Relaxed point defects in NaBaSn (Imm2)

Each is one defect in a periodic cell, named by the atoms that it adds and removes. Nearby atoms may have rearranged, and its site needn't be the most stable one. Unless it was free, the lattice is the bulk crystal's, which may come from another functional.

One interstitial Ag atom (AgBa16Na16Sn16, charge +1), loosely relaxed in r2SCAN:
49
Lattice="0 -8.0871 -9.4075 0 8.0871 -9.4075 11.0916 -8.0871 0" pbc="T T T"
Sn 8.315 -6.521 -17.289
Sn 2.755 -1.583 -17.192
Ba 5.558 -4.009 -15.974
Ba 0.039 -0.016 -15.366
Na 8.458 -5.843 -14.218
Na 8.32 -2.375 -14.103
Na 2.772 -2.309 -14.077
Na 2.905 -5.94 -14.019
Sn 5.869 -5.504 -12.645
Sn 11.08 -10.564 -12.491
Sn 5.555 -2.5 -12.521
Sn 0.027 2.496 -12.51
Ag 5.299 -8.09 -12.111
Ba 2.697 0.02 -11.186
Ba 8.347 -0.027 -11.189
Ba 8.569 -7.99 -11.12
Ba 2.268 -8.138 -11.04
Ba 2.78 4.028 -10.661
Ba 8.308 -12.117 -10.646
Ba 2.785 -4.046 -10.619
Ba 8.371 -4.024 -10.605
Na 5.481 -9.734 -9.514
Na 5.548 -6.439 -9.483
Na 11.085 -9.881 -9.359
Na 5.537 -1.742 -9.424
Na 5.534 1.724 -9.408
Na 11.028 -14.308 -9.326
Na 11.027 -1.873 -9.29
Na 0.052 1.823 -9.324
Sn 2.759 -1.549 -7.86
Sn 8.294 -9.643 -7.837
Sn 2.772 -6.524 -7.811
Sn 8.327 -6.513 -7.799
Sn 8.299 -1.55 -7.829
Sn 2.781 1.569 -7.796
Ba 5.527 -4.087 -6.569
Ba 0.068 -4.004 -6.459
Ba 0.031 4.022 -6.391
Ba 5.579 -0.018 -6.1
Ba 5.55 -8.109 -5.962
Ba 11.07 -8.074 -5.944
Na 8.303 -5.769 -4.664
Na 2.794 -5.744 -4.67
Na 8.294 -2.207 -4.702
Na 2.743 -2.114 -4.714
Sn 5.428 -2.629 -3.32
Sn 11.085 -10.591 -3.105
Sn 5.518 -5.674 -3.09
Sn 0.028 2.52 -3.066

One interstitial Ag atom (AgBa32Na32Sn32, charge -1), relaxed in r2SCAN:
97
Lattice="0 16.1742 0 -11.0916 8.0871 -9.4075 -11.0916 8.0871 9.4075" pbc="T T T"
Ba -10.979 12.24 -6.467
Ba -11.007 20.144 -6.477
Ba -11.166 16.164 -6.018
Ba -11.163 24.254 -5.972
Na -13.865 13.775 -4.766
Na -13.871 18.552 -4.769
Na -8.339 10.364 -4.718
Na -13.866 10.48 -4.659
Na -8.316 13.965 -4.682
Na -8.314 18.396 -4.717
Na -13.859 21.864 -4.653
Na -8.35 21.976 -4.699
Sn -5.573 5.627 -3.191
Sn -5.567 10.541 -3.184
Sn -5.528 13.687 -3.172
Sn -5.535 18.654 -3.176
Sn -11.079 10.559 -3.119
Sn -16.64 13.712 -3.109
Sn -11.09 13.71 -3.111
Sn -16.643 18.646 -3.12
Sn -11.087 18.643 -3.121
Sn -16.634 21.797 -3.11
Sn -11.087 21.795 -3.112
Sn -16.65 26.734 -3.12
Ba -2.765 16.172 -2.074
Ba -8.302 8.1 -1.795
Ba -19.515 16.197 -1.765
Ba -13.863 16.174 -1.844
Ba -8.214 16.196 -1.763
Ba -19.424 24.272 -1.795
Ba -13.864 24.263 -1.803
Ba -2.774 8.102 -1.712
Ba -2.772 4.151 -1.435
Ba -2.771 12.005 -1.407
Ba -8.294 12.137 -1.282
Ba -19.424 20.206 -1.291
Ba -13.861 20.201 -1.251
Ba -8.307 20.204 -1.292
Ba -19.429 28.312 -1.28
Ba -13.868 12.132 -1.246
Na -0.163 1.852 0.032
Na -5.522 6.264 -0.013
Na -0.027 6.287 -0.015
Na -11.093 9.842 -0.002
Na -5.532 9.871 0.009
Na -0.013 9.889 0.007
Na -11.063 14.429 -0.026
Na -5.391 14.357 0.009
Na -0.141 14.361 0.01
Na -16.664 14.454 -0.024
Na -16.661 17.923 -0.018
Na -11.068 17.9 -0.019
Na -5.384 18.023 0.023
Na -16.642 22.512 -0.011
Na -11.074 22.508 -0.016
Na -16.645 26.016 -0.002
Ag -2.763 16.232 1.207
Sn -13.862 14.612 1.538
Sn -13.864 17.734 1.538
Sn -13.86 22.692 1.54
Sn -13.867 25.828 1.545
Sn -8.309 6.534 1.558
Sn -2.774 6.453 1.559
Sn -8.324 9.649 1.556
Sn -2.773 9.725 1.558
Sn -19.468 14.614 1.562
Sn -8.255 14.617 1.56
Sn -19.464 17.738 1.56
Sn -8.263 17.741 1.56
Sn -19.417 22.708 1.557
Sn -19.409 25.823 1.557
Sn -2.775 2.661 1.664
Sn -2.768 13.619 1.65
Ba -5.659 4.152 2.947
Ba -5.63 12.061 2.928
Ba -16.673 12.156 2.882
Ba -11.053 12.156 2.884
Ba -16.669 20.217 2.886
Ba -11.057 20.214 2.879
Ba -5.473 8.079 3.388
Ba -16.665 16.168 3.405
Ba -11.061 16.166 3.403
Ba -5.472 16.175 3.429
Ba -16.622 24.256 3.408
Ba -11.108 24.255 3.407
Na -13.862 10.482 4.614
Na -13.863 21.863 4.623
Na -8.318 10.31 4.689
Na -8.276 13.895 4.708
Na -13.864 13.989 4.665
Na -13.861 18.36 4.654
Na -8.299 18.457 4.693
Na -8.323 22.053 4.721
Sn -11.096 10.567 6.232
Sn -11.061 13.715 6.216
Sn -11.068 18.626 6.222
Sn -11.106 21.77 6.236
